Relaxed structures from a DFT study of an O vacancy holding one H in amorphous Ga-Zn oxide (Ga:Zn = 2:1)

They can include metastable forms and reference structures, such as a clean host or a free molecule. Learned potentials proposed many of the starting structures, and made any amorphous part.

A periodic cell (Ga48HO95Zn24, charge +1), relaxed in r2SCAN:
168
Lattice="12.7739 0 0 0 12.7739 0 0 0 12.7739" pbc="T T T"
Ga 8.909 1.654 0.137
Ga 0.918 4.551 0.096
H 4.927 9.987 0.133
O 2.609 11.526 0.352
O 7.089 4.834 0.471
Ga 3.669 5.568 0.608
Ga 9.123 11.427 0.59
Ga 4.275 12.269 0.562
Ga 4.178 8.686 0.704
O 10.873 7.885 0.949
Zn 3.415 2.92 1.087
O 12.76 10.065 1.106
Ga 7.105 8.946 1.203
Ga 1.875 10.035 1.236
Zn 1.593 0.132 1.307
O 9.812 0.249 1.277
O 12.655 0.925 1.298
O 3.295 1.074 1.286
Ga 11.551 6.203 1.266
O 7.651 10.674 1.324
O 7.793 2.333 1.538
O 2.233 4.527 1.484
Zn 8.322 5.844 1.63
Ga 6.429 3.727 1.791
O 12.605 3.896 1.794
O 10.122 5.137 1.903
O 8.244 7.725 2.043
O 5.601 8.442 2.117
O 5.165 12.231 2.136
Ga 11.225 0.691 2.39
O 4.295 5.898 2.415
Ga 9.849 8.433 2.432
O 3.061 8.998 2.375
O 10.287 10.193 2.421
O 4.954 2.978 2.578
O 0.007 6.476 2.604
O 1.315 11.424 2.733
Ga 11.087 3.84 2.843
Ga 12.204 10.636 2.806
O 7.018 5.088 3.032
Zn 4.405 1.108 3.112
Ga 8.491 1.689 3.142
O 10.326 2.17 3.101
Ga 1.044 4.653 3.079
Zn 3.1 7.248 3.263
Zn 6.072 6.92 3.373
Ga 6.45 11.898 3.378
O 8.142 12.691 3.532
Zn 3.957 4.416 3.644
O 11.444 12.153 3.619
Zn 4.635 9.482 3.667
O 2.259 3.371 3.819
Zn 9.547 11.388 3.822
O 10.343 7.452 3.963
Ga 12.207 7.403 4.068
O 12.629 9.263 4.051
O 1.981 5.97 4.161
O 6.309 10.303 4.168
Ga 2.16 11.857 4.285
O 12.062 4.293 4.355
O 5.569 0.339 4.598
O 2.864 0.768 4.582
O 7.732 2.502 4.581
Zn 7.65 4.364 4.642
O 4.555 7.585 4.683
O 3.514 10.717 4.793
O 7.426 7.528 4.852
Ga 2.002 2.356 5.273
Ga 9.081 6.984 5.298
Zn 7.444 9.406 5.335
O 9.204 10.32 5.366
O 4.805 4.731 5.466
Zn 7.086 0.997 5.618
O 0.815 11.628 5.557
O 8.964 5.166 5.72
O 0.281 1.843 5.766
O 12.679 7.061 5.801
Ga 0.275 9.813 5.764
Ga 1.392 5.95 5.885
Zn 4.271 0.386 6.125
Ga 12.089 3.544 6.058
Ga 4.482 6.489 6.14
Ga 12.717 0.192 6.482
O 1.059 4.26 6.479
O 10.392 2.769 6.621
Ga 4.873 3.299 6.641
O 1.783 9.23 6.57
Ga 3.294 10.3 6.551
O 10.914 12.692 6.641
O 3.186 2.546 6.723
Ga 10.242 10.963 6.71
O 8.274 0.11 6.821
O 9.694 7.721 6.891
O 5.681 1.606 6.965
O 2.775 6.545 6.974
O 11.755 9.957 7.008
Ga 9.662 1.202 7.336
Ga 9.53 4.346 7.293
Zn 11.535 7.133 7.431
O 7.005 9.476 7.43
O 3.349 11.956 7.38
O 11.37 4.926 7.452
O 5.722 6.726 7.58
O 4.007 9.001 7.614
O 6.033 3.866 7.921
Ga 8.699 8.806 7.947
Ga 2.241 8.077 8.036
Zn 2.175 3.63 8.057
Ga 5.617 8.498 8.213
Zn 7.612 11.632 8.173
O 8.411 2.579 8.347
O 9.292 10.538 8.269
O 0.466 12.737 8.261
O 8.484 5.394 8.527
O 0.325 8.011 8.491
Ga 6.565 2.033 8.627
Ga 6.615 5.425 8.553
Zn 12.669 9.932 8.835
Ga 2.164 12.086 8.834
O 0.568 2.902 8.855
Ga 12.202 4.303 9.048
O 10.266 0.941 9.178
O 6.748 0.192 9.291
O 3.264 4.491 9.44
O 10.92 6.867 9.38
O 1.777 10.377 9.388
Ga 11.864 0.047 9.576
O 8.479 8.093 9.648
O 0.514 5.587 9.835
O 2.643 7.593 9.79
O 11.51 11.072 9.817
O 2.681 0.686 9.92
Ga 9.471 2.465 9.902
Ga 9.284 6.415 9.891
O 10.713 3.806 10.011
O 5.723 8.439 10.013
O 5.525 2.37 10.13
Ga 12.52 7.244 10.143
Ga 2.341 5.842 10.258
Zn 4.44 0.876 10.44
Zn 1.281 1.946 10.369
O 6.328 5.319 10.429
Zn 9.751 10.745 10.355
O 7.743 10.776 10.485
Zn 4.594 3.918 10.727
Ga 7.288 9.057 10.753
Zn 2.028 9.19 10.914
O 12.577 0.761 11.062
Ga 6.949 12.389 11.052
O 8.27 2.732 11.312
O 12.634 8.644 11.272
Zn 5.778 6.967 11.393
O 9.085 5.566 11.488
Ga 7.594 4.458 11.56
O 5.261 12.531 11.786
Zn 10.644 4.399 11.918
O 8.382 0.048 12.085
O 0.891 2.912 12.054
O 2.215 5.646 12.052
O 7.175 8.164 12.297
O 10.135 10.325 12.251
O 12.124 5.54 12.431
Ga 12.243 1.817 12.52
O 10.558 2.558 12.644
O 4.48 4.009 12.649
O 4.471 7.049 12.675
O 2.425 8.858 12.687
Ga 11.611 9.263 12.666

A periodic cell (Ga48HO95Zn24, charge +1), relaxed in HSE06:
168
Lattice="12.7739 0 0 0 12.7739 0 0 0 12.7739" pbc="T T T"
Ga 8.907 1.652 0.13
Ga 0.916 4.535 0.109
H 4.956 9.969 0.135
O 2.629 11.524 0.379
O 7.096 4.815 0.477
Ga 3.665 5.559 0.601
Ga 9.125 11.43 0.568
Ga 4.285 12.277 0.578
Ga 4.183 8.677 0.707
O 10.889 7.882 0.945
Zn 3.441 2.917 1.073
O 0.003 10.056 1.118
Ga 7.107 8.929 1.182
Ga 1.889 10.034 1.243
Zn 1.599 0.129 1.321
O 9.804 0.246 1.273
O 12.651 0.909 1.282
O 3.3 1.075 1.293
Ga 11.553 6.199 1.275
O 7.676 10.643 1.288
O 7.803 2.325 1.541
O 2.238 4.51 1.484
Zn 8.332 5.834 1.629
Ga 6.455 3.719 1.807
O 12.618 3.885 1.814
O 10.134 5.131 1.918
O 8.26 7.719 2.015
O 5.614 8.432 2.113
O 5.197 12.261 2.133
Ga 11.226 0.683 2.372
O 4.291 5.887 2.405
Ga 9.856 8.43 2.414
O 3.073 8.992 2.373
O 10.306 10.179 2.43
O 4.969 2.98 2.57
O 0.001 6.471 2.611
O 1.32 11.425 2.744
Ga 12.212 10.63 2.809
Ga 11.1 3.834 2.851
O 7.034 5.081 3.036
Zn 4.41 1.115 3.113
Ga 8.508 1.667 3.131
O 10.336 2.163 3.083
Ga 1.057 4.644 3.079
Zn 3.113 7.233 3.261
Zn 6.085 6.925 3.377
Ga 6.44 11.914 3.405
O 8.141 12.68 3.525
Zn 3.966 4.411 3.642
O 11.445 12.15 3.601
Zn 4.63 9.476 3.671
O 2.265 3.373 3.836
Zn 9.553 11.378 3.815
O 10.351 7.467 3.954
Ga 12.213 7.41 4.064
O 12.639 9.266 4.059
O 1.97 5.97 4.155
O 6.291 10.315 4.172
Ga 2.156 11.859 4.297
O 12.056 4.28 4.367
O 5.568 0.352 4.61
O 2.859 0.768 4.591
O 7.763 2.495 4.566
Zn 7.705 4.353 4.629
O 4.561 7.57 4.683
O 7.444 7.547 4.837
O 3.498 10.713 4.806
Ga 2.001 2.355 5.281
Ga 9.093 7.009 5.283
Zn 7.437 9.422 5.332
O 9.196 10.342 5.377
O 4.787 4.726 5.48
Zn 7.085 1.024 5.624
O 0.804 11.64 5.559
O 8.99 5.193 5.705
O 0.283 1.847 5.781
O 12.679 7.059 5.793
Ga 0.271 9.827 5.765
Ga 1.385 5.946 5.875
Zn 4.265 0.395 6.136
Ga 12.094 3.543 6.064
Ga 4.474 6.483 6.142
Ga 12.704 0.197 6.487
O 1.056 4.263 6.481
O 1.768 9.252 6.592
Ga 3.286 10.302 6.562
O 3.181 2.55 6.729
O 10.388 2.796 6.661
Ga 4.864 3.305 6.658
Ga 10.231 10.979 6.72
O 10.903 12.708 6.653
O 8.268 0.127 6.831
O 9.688 7.735 6.884
O 5.676 1.617 6.969
O 2.764 6.556 6.958
O 11.747 9.978 6.997
Ga 9.569 4.402 7.278
Ga 9.649 1.219 7.358
Zn 11.535 7.156 7.424
O 6.995 9.467 7.425
O 3.35 11.953 7.387
O 11.392 4.948 7.458
O 5.72 6.72 7.577
O 3.999 8.992 7.606
O 6.016 3.866 7.938
Ga 8.687 8.809 7.942
Ga 2.232 8.073 8.03
Zn 2.166 3.635 8.059
Ga 5.608 8.492 8.204
Zn 7.599 11.638 8.165
O 9.273 10.538 8.267
O 0.464 12.745 8.26
O 8.379 2.537 8.377
Ga 6.617 5.419 8.549
O 8.487 5.384 8.515
O 0.315 8.024 8.483
Ga 6.552 2.014 8.637
Zn 12.68 9.954 8.819
Ga 2.16 12.093 8.833
O 0.566 2.917 8.873
Ga 12.199 4.309 9.057
O 10.275 0.962 9.186
O 6.701 0.157 9.303
O 3.241 4.508 9.446
O 10.902 6.901 9.38
O 1.774 10.393 9.394
Ga 11.86 0.053 9.571
O 8.449 8.076 9.627
O 0.491 5.605 9.845
O 2.618 7.588 9.784
O 11.497 11.084 9.789
O 2.687 0.683 9.917
Ga 9.459 2.475 9.905
Ga 9.278 6.413 9.883
O 10.697 3.82 9.994
O 5.709 8.448 10.001
O 5.506 2.352 10.123
Ga 12.507 7.265 10.126
Ga 2.314 5.844 10.273
Zn 4.454 0.832 10.432
Zn 1.282 1.938 10.373
O 6.335 5.322 10.422
Zn 9.757 10.737 10.362
O 7.754 10.759 10.51
Zn 4.588 3.91 10.703
Ga 7.277 9.046 10.741
Zn 2.028 9.185 10.911
O 12.582 0.751 11.056
Ga 6.946 12.363 11.06
O 8.27 2.742 11.32
O 12.637 8.641 11.276
Zn 5.757 6.973 11.38
O 9.079 5.561 11.474
Ga 7.588 4.463 11.562
O 5.266 12.513 11.8
Zn 10.641 4.392 11.908
O 8.379 0.05 12.077
O 0.881 2.905 12.057
O 2.197 5.643 12.062
O 7.165 8.149 12.277
O 10.169 10.339 12.255
Ga 12.241 1.802 12.51
O 12.118 5.511 12.457
O 10.558 2.539 12.618
O 4.465 4.014 12.623
O 4.458 7.043 12.672
O 2.441 8.876 12.688
Ga 11.629 9.264 12.675

A periodic cell (Ga48O96Zn24), relaxed in r2SCAN:
168
Lattice="12.7739 0 0 0 12.7739 0 0 0 12.7739" pbc="T T T"
Ga 8.924 1.65 0.127
Ga 0.869 4.532 0.165
O 5.301 9.917 0.165
Ga 4.662 11.623 0.413
O 7.056 4.862 0.455
O 2.811 11.591 0.496
Ga 3.615 5.528 0.635
Ga 9.142 11.441 0.64
Ga 4.15 8.564 0.778
O 10.82 7.934 0.934
Zn 3.428 2.876 1.075
Ga 6.923 9.062 1.124
O 0.028 10.085 1.098
O 12.648 0.798 1.223
Ga 11.473 6.248 1.241
O 9.797 0.278 1.318
Ga 1.925 10.098 1.26
Zn 1.685 0.153 1.375
O 7.852 2.375 1.528
O 2.187 4.557 1.538
O 7.708 10.713 1.495
Zn 8.282 5.965 1.576
Ga 6.508 3.758 1.824
O 12.596 3.846 1.833
O 2.959 1.36 1.928
O 10.069 5.152 1.872
O 5.375 12.423 1.896
O 8.162 7.833 2.016
O 5.559 8.36 2.181
Ga 11.26 0.716 2.38
O 4.261 5.881 2.433
Ga 9.774 8.496 2.415
O 3.041 8.986 2.397
O 10.319 10.233 2.412
O 5.044 3.016 2.577
O 12.697 6.474 2.576
Ga 11.06 3.888 2.841
Ga 12.232 10.651 2.804
O 1.329 11.403 2.763
Zn 4.495 1.088 3.026
O 7.068 5.145 3.031
Ga 8.535 1.705 3.125
O 10.362 2.189 3.113
Ga 1.02 4.677 3.111
Ga 6.545 11.853 3.171
Zn 3.098 7.226 3.302
Zn 6.104 6.928 3.41
Zn 3.985 4.363 3.625
O 11.476 12.181 3.619
O 8.172 12.724 3.571
Zn 4.623 9.453 3.714
Zn 9.589 11.429 3.827
O 10.292 7.483 3.941
O 2.245 3.505 3.983
O 12.611 9.258 4.04
Ga 12.167 7.401 4.052
O 6.298 10.332 4.101
O 1.832 6.096 4.168
Ga 2.148 11.863 4.322
O 12.009 4.358 4.37
O 5.557 0.279 4.481
O 7.732 2.52 4.543
Zn 7.62 4.374 4.654
O 4.534 7.586 4.719
O 2.814 0.73 4.798
O 3.506 10.711 4.824
O 7.404 7.559 4.883
Ga 2.007 2.341 5.317
Ga 9.06 6.997 5.299
Zn 7.431 9.451 5.289
O 9.2 10.336 5.345
Zn 7.061 0.961 5.497
O 4.845 4.742 5.454
O 0.781 11.594 5.567
O 8.916 5.184 5.746
O 0.26 1.877 5.781
O 12.609 7.13 5.816
Ga 0.255 9.766 5.763
Ga 1.323 6.003 5.905
Zn 4.32 0.306 6.07
Ga 12.055 3.575 6.056
Ga 4.463 6.475 6.157
Ga 12.713 0.2 6.453
O 10.379 2.787 6.595
Ga 4.85 3.301 6.625
O 0.946 4.358 6.568
O 1.767 9.217 6.588
Ga 3.272 10.291 6.582
O 10.909 12.685 6.625
O 8.262 0.145 6.746
Ga 10.246 10.95 6.698
O 3.143 2.66 6.78
O 5.666 1.603 6.895
O 9.654 7.745 6.892
O 2.749 6.534 6.984
O 11.74 9.935 7.011
Ga 9.653 1.212 7.284
Ga 9.469 4.335 7.314
O 6.962 9.504 7.42
O 3.385 11.937 7.418
O 11.281 4.964 7.487
Zn 11.48 7.144 7.453
O 5.696 6.724 7.599
O 3.98 8.985 7.644
O 6.015 3.861 7.911
Ga 8.651 8.821 7.948
Zn 2.132 3.718 8.077
Ga 2.226 8.059 8.055
Zn 7.622 11.645 8.082
Ga 5.6 8.499 8.232
O 9.273 10.548 8.243
O 0.459 12.741 8.237
O 8.412 2.633 8.304
O 0.308 8.015 8.502
Ga 6.549 2.032 8.574
Ga 6.584 5.419 8.569
O 8.445 5.418 8.552
Zn 12.665 9.942 8.826
Ga 2.157 12.105 8.831
O 0.538 2.926 8.859
Ga 12.169 4.322 9.038
O 10.242 0.948 9.133
O 6.884 0.236 9.229
O 10.876 6.948 9.414
O 1.756 10.402 9.401
Ga 11.842 0.054 9.535
O 3.228 4.529 9.478
O 8.412 8.108 9.639
O 2.608 7.592 9.818
O 11.484 11.079 9.794
O 2.648 0.703 9.932
Ga 9.453 2.467 9.873
O 0.47 5.602 9.853
Ga 9.245 6.451 9.905
O 10.693 3.802 10.011
O 5.685 8.42 10.032
O 5.488 2.338 10.077
Ga 12.497 7.267 10.155
Ga 2.294 5.849 10.323
Zn 1.258 1.979 10.361
O 6.295 5.286 10.442
Zn 9.738 10.745 10.366
Zn 4.394 0.87 10.497
O 7.757 10.76 10.488
Zn 4.58 3.894 10.703
Ga 7.226 9.068 10.789
Zn 2.033 9.196 10.911
O 12.555 0.774 11.013
Ga 7.012 12.411 10.978
O 8.261 2.722 11.296
O 12.651 8.654 11.3
Zn 5.814 6.948 11.441
O 9.072 5.563 11.487
Ga 7.589 4.449 11.558
O 5.325 12.489 11.669
Zn 10.629 4.381 11.914
O 8.407 0.038 12.087
O 0.874 2.913 12.069
O 2.135 5.672 12.109
O 7.259 8.097 12.296
O 10.149 10.369 12.271
Ga 12.248 1.78 12.509
O 12.084 5.526 12.453
O 10.568 2.541 12.634
O 4.374 3.966 12.62
O 4.445 6.981 12.666
O 2.5 8.958 12.682
Ga 11.621 9.297 12.683

A periodic cell (Ga48HO95Zn24, net moment 1 μB), relaxed in r2SCAN:
168
Lattice="12.7739 0 0 0 12.7739 0 0 0 12.7739" pbc="T T T"
Ga 8.938 1.646 0.059
Ga 0.862 4.557 0.143
O 7.074 4.922 0.331
Ga 9.019 11.494 0.452
O 2.599 11.679 0.465
Ga 4.454 11.897 0.492
Ga 3.548 5.386 0.589
Zn 3.986 2.318 0.708
Ga 4.024 8.333 0.847
O 10.688 7.858 0.939
O 0.014 9.948 1.118
Ga 1.893 10.1 1.114
O 9.739 0.244 1.243
O 12.581 0.789 1.203
Ga 11.457 6.213 1.214
Ga 7.088 9.027 1.227
O 7.639 10.726 1.331
O 7.887 2.42 1.439
Zn 1.635 0.26 1.451
O 2.009 5.01 1.561
Ga 6.548 3.756 1.747
Zn 8.359 5.874 1.692
O 12.58 3.853 1.79
O 10.08 5.056 1.789
O 2.837 1.561 1.985
O 5.483 8.56 1.982
O 8.152 7.768 2.074
Ga 11.19 0.645 2.334
O 2.879 8.844 2.298
O 4.91 12.106 2.266
O 5.111 2.908 2.419
O 4.316 5.88 2.419
Ga 9.801 8.389 2.533
O 10.322 10.111 2.467
O 12.558 6.479 2.613
O 1.251 11.405 2.742
Ga 11.054 3.805 2.81
Ga 12.222 10.581 2.83
O 7.062 5.125 2.952
Ga 8.471 1.707 3.078
O 10.317 2.131 3.062
Ga 0.938 4.748 3.109
Zn 4.27 1.078 3.16
Zn 2.978 7.085 3.284
Zn 5.974 6.836 3.417
Ga 6.336 11.928 3.395
Zn 4.055 4.223 3.496
O 8.049 12.705 3.454
Zn 4.514 9.514 3.602
O 11.394 12.122 3.583
Zn 9.483 11.403 3.735
O 2.244 3.639 3.975
O 10.253 7.392 4.051
O 12.649 9.204 4.08
O 6.23 10.28 4.104
O 1.593 6.226 4.229
Ga 12.172 7.353 4.165
O 12.001 4.3 4.338
Ga 2.09 11.895 4.265
O 7.687 2.546 4.465
O 5.493 0.377 4.61
O 4.447 7.611 4.598
O 3.383 10.673 4.733
O 2.764 0.76 4.772
Zn 7.162 4.361 4.762
O 7.302 7.521 4.841
O 5.192 4.469 5.162
Ga 1.972 2.424 5.268
Ga 8.933 6.885 5.34
Zn 7.407 9.41 5.255
O 9.104 10.366 5.308
Zn 7.079 1.071 5.53
O 0.783 11.592 5.571
O 8.716 5.088 5.713
O 0.268 1.855 5.786
Ga 0.238 9.803 5.791
Ga 11.988 3.52 6.034
Ga 1.226 5.953 5.98
O 12.522 7.095 5.973
Zn 4.251 0.474 6.184
Ga 4.31 7.171 6.342
O 10.298 2.67 6.359
Ga 0 0.189 6.505
Ga 4.926 3.338 6.548
Ga 3.24 10.349 6.507
O 8.328 0.111 6.626
O 0.956 4.265 6.552
O 3.218 2.634 6.681
O 1.726 9.318 6.727
Ga 10.216 10.884 6.655
O 10.989 12.575 6.674
O 5.727 1.651 6.939
O 9.456 7.728 6.915
O 11.584 9.713 6.857
O 2.636 6.631 6.991
Ga 9.723 1.142 7.194
Ga 9.383 4.218 7.218
O 4.153 8.912 7.2
O 6.928 9.679 7.409
O 3.454 11.928 7.407
O 11.221 4.72 7.452
Zn 11.399 7.786 7.474
O 5.665 6.911 7.697
O 5.977 3.956 7.908
Zn 7.613 11.645 7.945
Zn 2.183 3.584 8.048
Ga 8.526 8.841 7.98
Ga 1.971 8.071 8.093
O 8.473 2.678 8.237
Ga 5.59 8.719 8.287
O 9.285 10.51 8.26
O 0.584 12.722 8.265
O 8.4 5.391 8.503
Ga 6.603 2.104 8.567
Ga 6.542 5.519 8.564
O 0.24 8.208 8.729
O 0.61 2.879 8.905
Ga 2.3 12.152 8.881
O 10.341 0.974 9.048
Ga 12.202 4.252 8.974
O 7.096 0.307 9.112
O 3.247 4.522 9.374
O 10.712 7.2 9.382
Ga 11.921 0.067 9.507
O 7.953 7.992 9.554
O 2.119 10.447 9.575
O 0.433 5.663 9.71
O 2.789 7.561 9.66
Ga 9.534 2.466 9.792
Ga 9.141 6.473 9.801
Zn 0.251 9.929 9.839
O 11.541 11.099 9.792
O 2.845 0.797 9.882
O 10.764 3.79 10.029
O 5.276 9.142 10.016
O 5.609 2.394 10.084
Ga 2.291 5.844 10.191
Ga 12.335 7.208 10.227
Zn 9.763 10.726 10.306
Zn 1.383 1.959 10.424
O 6.312 5.325 10.46
O 7.774 10.727 10.519
Zn 4.603 3.932 10.611
Zn 4.572 0.898 10.68
Zn 3.279 9.215 10.656
Ga 6.969 9.131 10.769
Ga 6.944 12.424 10.842
O 12.633 0.764 11.002
O 8.327 2.694 11.207
O 12.465 8.637 11.347
Ga 7.651 4.38 11.417
O 9.073 5.581 11.4
Zn 10.635 4.388 11.894
O 8.353 0.07 11.984
O 2.158 5.56 11.952
O 0.871 2.928 12.073
Zn 6.161 6.486 12.153
O 10.109 10.371 12.24
O 7.02 8.222 12.312
O 12.086 5.588 12.381
O 4.777 0.782 12.544
Ga 12.259 1.783 12.484
O 2.83 9.143 12.499
O 10.578 2.54 12.604
O 4.412 3.938 12.556
O 4.399 6.868 12.61
H 5.173 10.66 12.591
Ga 11.49 9.26 12.768

A periodic cell (Ga48HO95Zn24, net moment 1 μB), relaxed in HSE06:
168
Lattice="12.7739 0 0 0 12.7739 0 0 0 12.7739" pbc="T T T"
Ga 11.505 9.253 0.007
Ga 8.941 1.642 0.054
Ga 0.859 4.549 0.154
O 7.077 4.91 0.323
Ga 9.03 11.492 0.444
O 2.614 11.669 0.486
Ga 4.465 11.903 0.492
Ga 3.539 5.376 0.589
Zn 4.005 2.304 0.7
Ga 4.035 8.329 0.848
O 10.718 7.848 0.952
O 0.032 9.943 1.123
Ga 1.907 10.091 1.113
O 9.741 0.241 1.239
O 12.581 0.788 1.198
Ga 11.471 6.198 1.244
Ga 7.091 9.015 1.212
O 7.661 10.703 1.307
O 7.893 2.411 1.434
Zn 1.636 0.256 1.456
O 2.007 5.002 1.564
Ga 6.561 3.748 1.741
Zn 8.365 5.864 1.694
O 12.583 3.858 1.814
O 10.089 5.061 1.829
O 2.849 1.547 1.98
O 8.169 7.763 2.042
O 5.491 8.556 1.975
Ga 11.193 0.64 2.325
O 2.889 8.839 2.293
O 4.945 12.124 2.253
O 5.123 2.904 2.402
O 4.312 5.872 2.421
Ga 9.805 8.384 2.52
O 10.34 10.097 2.474
O 12.563 6.48 2.643
Ga 11.06 3.8 2.831
Ga 12.234 10.578 2.831
O 1.254 11.407 2.754
O 7.064 5.115 2.942
Zn 4.284 1.072 3.149
Ga 8.482 1.69 3.064
O 10.323 2.124 3.05
Ga 0.95 4.736 3.12
Zn 2.979 7.079 3.282
Zn 5.965 6.825 3.418
Ga 6.341 11.93 3.404
O 8.053 12.695 3.44
Zn 4.061 4.21 3.492
Zn 4.514 9.505 3.612
O 11.398 12.118 3.567
Zn 9.493 11.395 3.73
O 2.247 3.619 3.978
O 10.244 7.402 4.051
O 12.654 9.209 4.089
O 6.222 10.284 4.105
O 1.623 6.193 4.234
Ga 12.151 7.37 4.17
Ga 2.089 11.893 4.274
O 12.003 4.287 4.353
O 7.71 2.532 4.451
O 5.5 0.37 4.617
O 4.444 7.605 4.606
Zn 7.177 4.341 4.747
O 3.373 10.669 4.745
O 2.767 0.752 4.78
O 7.31 7.527 4.823
O 5.211 4.428 5.147
Zn 7.406 9.414 5.247
Ga 1.98 2.411 5.271
Ga 8.926 6.885 5.337
O 9.096 10.384 5.314
Zn 7.081 1.08 5.528
O 0.781 11.598 5.578
O 8.713 5.091 5.715
O 0.277 1.86 5.805
Ga 0.243 9.812 5.795
Ga 11.993 3.524 6.047
Ga 1.222 5.956 5.972
O 12.525 7.099 5.963
Zn 4.257 0.47 6.186
O 10.304 2.675 6.377
Ga 4.294 7.196 6.351
Ga 12.771 0.193 6.508
Ga 4.926 3.334 6.548
Ga 3.236 10.356 6.517
O 8.328 0.129 6.636
O 0.946 4.284 6.568
O 3.216 2.649 6.682
O 1.722 9.335 6.747
Ga 10.211 10.888 6.655
O 10.989 12.576 6.673
O 11.577 9.717 6.835
O 5.728 1.655 6.941
O 9.444 7.738 6.905
O 2.622 6.654 6.985
Ga 9.73 1.144 7.192
Ga 9.382 4.223 7.218
O 4.163 8.928 7.193
O 6.931 9.676 7.41
O 3.446 11.932 7.413
O 11.215 4.72 7.458
Zn 11.386 7.797 7.456
O 5.651 6.914 7.695
O 5.961 3.96 7.911
Zn 7.619 11.654 7.946
Zn 2.182 3.6 8.048
Ga 8.524 8.846 7.98
Ga 1.946 8.07 8.095
O 8.463 2.692 8.243
Ga 5.595 8.72 8.28
O 9.284 10.509 8.256
O 0.575 12.732 8.267
O 8.39 5.402 8.492
Ga 6.601 2.099 8.569
Ga 6.535 5.519 8.556
O 0.219 8.224 8.719
O 0.611 2.905 8.915
Ga 2.289 12.16 8.881
O 10.339 0.988 9.041
Ga 12.197 4.265 8.979
O 7.079 0.301 9.12
O 3.229 4.545 9.384
O 10.691 7.217 9.378
Ga 11.911 0.073 9.503
O 7.946 7.995 9.548
O 2.109 10.467 9.589
O 0.412 5.684 9.721
O 2.756 7.571 9.663
Ga 9.529 2.474 9.785
Ga 9.128 6.476 9.793
O 11.537 11.11 9.788
O 2.825 0.798 9.885
Zn 0.248 9.941 9.853
O 10.761 3.79 10.024
O 5.279 9.146 10.002
O 5.597 2.395 10.071
Ga 2.269 5.855 10.206
Ga 12.315 7.233 10.204
Zn 9.772 10.713 10.317
Zn 1.36 1.962 10.425
O 6.32 5.321 10.452
O 7.785 10.714 10.53
Zn 4.599 3.94 10.6
Zn 4.553 0.909 10.667
Zn 3.276 9.225 10.651
Ga 6.963 9.129 10.763
Ga 6.959 12.409 10.847
O 12.614 0.77 10.998
O 8.33 2.696 11.203
O 12.457 8.637 11.344
Ga 7.652 4.378 11.411
O 9.069 5.575 11.383
Zn 10.638 4.387 11.885
O 8.368 0.067 11.978
O 2.143 5.561 11.962
O 0.859 2.925 12.084
Zn 6.147 6.472 12.148
O 6.998 8.215 12.3
O 10.133 10.369 12.251
O 12.081 5.565 12.417
O 4.784 0.772 12.524
Ga 12.251 1.78 12.484
O 4.393 3.937 12.545
O 2.852 9.149 12.501
O 10.574 2.535 12.594
O 4.392 6.856 12.624
H 5.188 10.664 12.582
